Relaxed structures: Pnma SnSe(100) on Fmmm Cs2P3(111)

6 cells of SnSe(100) on 2 of Cs2P3(111), with [001] along [10-1]; the film is strained by +4.2% and −4.7% in the plane and +0.7% along its normal. The learned potential PET-MAD placed the film on the substrate, for up to three pairs of terminations. DFT then relaxed up to 6 Å on each side of the interface, with the rest of the substrate held and the rest of the film rigid, and the same atoms of each slab alone.

The interface (32 Cs, 48 P, 48 Se and 48 Sn atoms), relaxed in r2SCAN+rVV10:
176
Lattice="3.2338 8.2317 0 -10.4867 8.2317 0 0 0 60.48" pbc="T T F"
Cs -7.005 10.684 7.381
Cs -0.145 10.684 7.381
P 0 1.278 7.53
P -3.626 9.509 7.53
Cs -8.24 6.579 7.774
Cs -1.38 6.579 7.774
P -0.023 3.247 8.359
P -4.857 7.982 8.372
P 2.003 7.982 8.372
P -3.65 11.478 8.359
P -6.158 8.443 10.016
P 0.702 8.443 10.016
P -1.261 3.701 10.062
P -4.888 11.933 10.062
Cs -4.688 5.139 10.786
Cs -8.315 13.371 10.786
P -2.537 2.178 10.884
P -6.163 10.41 10.884
Cs -9.648 9.187 11.035
Cs -2.788 9.187 11.035
Cs -6.5 7.944 13.642
Cs 0.36 7.944 13.642
P -3.141 6.709 13.766
P -6.767 14.94 13.766
Cs -0.982 3.72 13.879
Cs -4.608 11.951 13.879
P -4.412 5.161 14.538
P -8.038 13.393 14.538
P -10.001 8.658 14.657
P -3.141 8.658 14.657
P -5.683 5.589 16.214
P 1.177 5.589 16.214
P -0.785 0.853 16.333
P -4.412 9.085 16.333
Cs -7.842 10.527 16.993
Cs -0.982 10.527 16.993
P -5.683 7.538 17.106
P 1.177 7.538 17.106
Cs -2.323 6.303 17.229
Cs -5.95 14.534 17.229
Cs -6.108 5.094 19.87
Cs 0.753 5.094 19.87
P -2.748 3.859 19.994
P -6.374 12.091 19.994
Cs -0.589 0.87 20.107
Cs -4.215 9.102 20.107
P -7.646 10.544 20.766
P -0.785 10.544 20.766
P -2.748 5.809 20.886
P -6.374 14.04 20.886
P -8.917 10.971 22.442
P -2.057 10.971 22.442
P -4.019 6.236 22.561
P -7.646 14.467 22.561
Cs -7.449 7.677 23.221
Cs -0.589 7.677 23.221
P -5.29 4.688 23.334
P 1.57 4.688 23.334
Cs -1.931 3.454 23.457
Cs -5.557 11.685 23.457
Cs -9.29 10.423 26.104
Cs -2.466 10.466 26.149
P -5.929 9.168 26.234
P 0.877 9.257 26.233
Cs -3.8 6.225 26.372
Cs -7.407 14.451 26.36
P -7.251 7.644 27.01
P -0.349 7.69 27.039
P -5.958 11.146 27.099
P -2.345 2.958 27.17
P -8.465 8.075 28.747
P -1.594 8.072 28.755
P -7.212 11.586 28.791
P -3.594 3.383 28.881
Cs -0.14 4.834 29.466
Cs -5.116 8.744 29.639
Cs 1.822 8.871 29.626
P -8.503 10.063 29.572
Cs -3.925 12.968 29.559
P -1.601 10.029 29.669
Sn -0.61 9.414 32.418
Sn -8.469 11.88 32.552
Sn -2.139 5.08 32.666
Se 1.056 6.769 32.729
Sn -6.818 16.086 32.699
Se -0.628 2.685 32.844
Sn -6.109 6.558 32.809
Sn -4.485 10.644 32.812
Se -4.695 3.991 32.944
Se -3.073 8.216 32.884
Se -7.037 9.483 33.01
Se -5.415 13.679 32.971
Se -1.822 5.431 35.307
Se -8.257 12.248 35.284
Sn 0.811 6.488 35.422
Se -5.81 6.809 35.428
Se -9.906 8.176 35.373
Se -0.218 9.499 35.389
Se -4.237 10.915 35.447
Sn -0.899 2.332 35.594
Sn -3.181 7.861 35.619
Sn -7.296 9.233 35.716
Sn -1.57 11.877 35.695
Sn -5.723 13.311 35.695
Sn -2.503 3.864 38.42
Sn -6.538 5.236 38.42
Sn -0.886 7.979 38.42
Sn -4.921 9.351 38.42
Sn -8.955 10.723 38.42
Sn -7.339 14.839 38.42
Se 0.109 4.876 38.74
Se -3.925 6.248 38.74
Se -7.96 7.62 38.74
Se 1.726 8.992 38.74
Se -2.309 10.364 38.74
Se -6.343 11.736 38.74
Se -2.722 3.506 41.142
Se -1.105 7.622 41.142
Se -5.139 8.994 41.142
Se -9.174 10.366 41.142
Se -3.522 13.11 41.142
Se -7.557 14.482 41.142
Sn -1.296 1.121 41.46
Sn 0.321 5.237 41.46
Sn -3.714 6.609 41.46
Sn -7.748 7.981 41.46
Sn -2.097 10.725 41.46
Sn -6.131 12.097 41.46
Sn -2.097 4.997 44.208
Sn -6.131 6.369 44.208
Sn -0.48 9.113 44.208
Sn -4.514 10.485 44.208
Sn -8.549 11.857 44.208
Sn -6.932 15.972 44.208
Se -0.673 2.609 44.52
Se -4.708 3.981 44.52
Se 0.944 6.725 44.52
Se -3.091 8.097 44.52
Se -7.125 9.469 44.52
Se -5.509 13.585 44.52
Se -1.885 5.357 46.928
Se -5.919 6.729 46.928
Se -9.954 8.101 46.928
Se -0.268 9.473 46.928
Se -4.302 10.845 46.928
Se -8.337 12.217 46.928
Sn -0.889 2.256 47.244
Sn 0.728 6.372 47.244
Sn -3.307 7.744 47.244
Sn -7.341 9.116 47.244
Sn -1.69 11.86 47.244
Sn -5.724 13.232 47.244
Sn -2.569 3.792 50.053
Sn -0.952 7.908 50.053
Sn -4.986 9.28 50.053
Sn -9.021 10.652 50.053
Sn -3.37 13.396 50.053
Sn -7.404 14.768 50.053
Se 0.04 4.824 50.329
Se -3.994 6.196 50.329
Se -8.029 7.568 50.329
Se 1.657 8.94 50.329
Se -2.377 10.312 50.329
Se -6.412 11.684 50.329
Se -2.781 3.447 52.747
Se -1.164 7.563 52.747
Se -5.198 8.935 52.747
Se -9.233 10.307 52.747
Se -3.581 13.051 52.747
Se -7.616 14.423 52.747
Sn 0.264 5.138 53.028
Sn -3.771 6.51 53.028
Sn -7.805 7.882 53.028
Sn 1.881 9.254 53.028
Sn -2.154 10.626 53.028
Sn -6.188 11.998 53.028

The strained slab of Pnma SnSe(100) alone (48 Se and 48 Sn atoms), relaxed in r2SCAN+rVV10:
96
Lattice="3.2338 8.2317 0 -10.4867 8.2317 0 0 0 33.6" pbc="T T F"
Sn -2.069 5.115 6.632
Sn -6.104 6.486 6.631
Sn -0.452 9.231 6.632
Sn -4.486 10.602 6.632
Sn -8.521 11.974 6.632
Sn -6.904 16.09 6.632
Se -0.623 2.684 6.901
Se -4.657 4.056 6.901
Se 0.994 6.8 6.902
Se -3.04 8.172 6.901
Se -7.075 9.543 6.901
Se -5.458 13.659 6.901
Se -1.832 5.43 9.308
Se -5.867 6.802 9.307
Se -9.902 8.174 9.308
Se -0.216 9.546 9.308
Se -4.25 10.918 9.308
Se -8.285 12.29 9.308
Sn -0.842 2.354 9.596
Sn 0.774 6.469 9.596
Sn -3.26 7.841 9.596
Sn -7.295 9.213 9.596
Sn -1.643 11.957 9.596
Sn -5.678 13.329 9.596
Sn -2.534 3.873 12.388
Sn -6.569 5.245 12.388
Sn -0.917 7.989 12.388
Sn -4.952 9.361 12.388
Sn -8.986 10.733 12.388
Sn -7.37 14.849 12.388
Se 0.078 4.886 12.708
Se -3.956 6.258 12.708
Se -7.991 7.63 12.708
Se 1.695 9.002 12.708
Se -2.339 10.374 12.708
Se -6.374 11.746 12.708
Se -2.752 3.516 15.11
Se -1.135 7.632 15.11
Se -5.17 9.004 15.11
Se -9.204 10.376 15.11
Se -3.553 13.12 15.11
Se -7.588 14.492 15.11
Sn -1.327 1.131 15.428
Sn 0.29 5.247 15.428
Sn -3.745 6.619 15.428
Sn -7.779 7.991 15.428
Sn -2.128 10.735 15.428
Sn -6.162 12.107 15.428
Sn -2.128 5.007 18.176
Sn -6.162 6.379 18.176
Sn -0.511 9.123 18.176
Sn -4.545 10.494 18.176
Sn -8.58 11.866 18.176
Sn -6.963 15.982 18.176
Se -0.704 2.619 18.489
Se -4.739 3.991 18.489
Se 0.913 6.735 18.489
Se -3.122 8.107 18.489
Se -7.156 9.479 18.489
Se -5.54 13.595 18.489
Se -1.916 5.367 20.896
Se -5.95 6.739 20.896
Se -9.985 8.111 20.896
Se -0.299 9.483 20.896
Se -4.333 10.855 20.896
Se -8.368 12.227 20.896
Sn -0.92 2.266 21.212
Sn 0.697 6.382 21.212
Sn -3.337 7.753 21.212
Sn -7.372 9.126 21.212
Sn -1.721 11.869 21.212
Sn -5.755 13.241 21.212
Sn -2.6 3.802 24.022
Sn -0.983 7.918 24.022
Sn -5.017 9.29 24.022
Sn -9.052 10.662 24.022
Sn -3.4 13.406 24.022
Sn -7.435 14.778 24.022
Se 0.009 4.834 24.297
Se -4.025 6.206 24.297
Se -8.06 7.578 24.297
Se 1.626 8.95 24.297
Se -2.408 10.322 24.297
Se -6.443 11.694 24.297
Se -2.812 3.457 26.715
Se -1.195 7.573 26.715
Se -5.229 8.945 26.715
Se -9.264 10.317 26.715
Se -3.612 13.061 26.715
Se -7.647 14.433 26.715
Sn 0.233 5.147 26.996
Sn -3.801 6.52 26.996
Sn -7.836 7.891 26.996
Sn 1.85 9.263 26.996
Sn -2.185 10.635 26.996
Sn -6.219 12.007 26.996
